Relaxed crystal structures

AgBiS2 (Fd-3m), relaxed in HSE06:
{"group": "Fd-3m", "origin": 2, "cell": {"a": 11.28}, "sites": [["Ag", "16c", 0, 0, 0], ["Bi", "16d", 0.5, 0.5, 0.5], ["S", "32e", 0.2497, 0.2497, 0.2497]]}

NaAgIn2S4 (P2/m), relaxed in HSE06:
{"group": "P2/m", "cell": {"a": 6.572, "b": 3.793, "c": 6.893, "beta": 107.59}, "sites": [["Ag", "1a", 0, 0, 0], ["Na", "1e", 0.5, 0.5, 0], ["In", "1g", 0.5, 0, 0.5], ["In", "1f", 0, 0.5, 0.5], ["S", "2m", 0.2311, 0, 0.7263], ["S", "2n", 0.7386, 0.5, 0.7203]]}

AgSbS2 (Fd-3m), relaxed in HSE06:
{"group": "Fd-3m", "origin": 2, "cell": {"a": 11.118}, "sites": [["Ag", "16c", 0, 0, 0], ["Sb", "16d", 0.5, 0.5, 0.5], ["S", "32e", 0.2525, 0.2525, 0.2525]]}

AgInSn2S6 (P-31m), relaxed in HSE06:
{"group": "P-31m", "cell": {"a": 6.401, "c": 6.58}, "sites": [["Ag", "1b", 0, 0, 0.5], ["In", "1a", 0, 0, 0], ["Sn", "2c", "1/3", "2/3", 0], ["S", "6k", 0.3415, 0, 0.2215]]}

AgInSn2S6 (C2/m), relaxed in HSE06:
{"group": "C2/m", "cell": {"a": 6.456, "b": 11.102, "c": 6.91, "beta": 100.11}, "sites": [["Ag", "2c", 0, 0, 0.5], ["In", "2b", 0, 0.5, 0], ["Sn", "4g", 0, 0.1684, 0], ["S", "4i", 0.1901, 0, 0.218], ["S", "8j", 0.2119, 0.3324, 0.2099]]}

AgInZr2S6 (P-31m), relaxed in HSE06:
{"group": "P-31m", "cell": {"a": 6.402, "c": 6.519}, "sites": [["Ag", "1b", 0, 0, 0.5], ["In", "1a", 0, 0, 0], ["Zr", "2c", "1/3", "2/3", 0], ["S", "6k", 0.3419, 0, 0.2254]]}
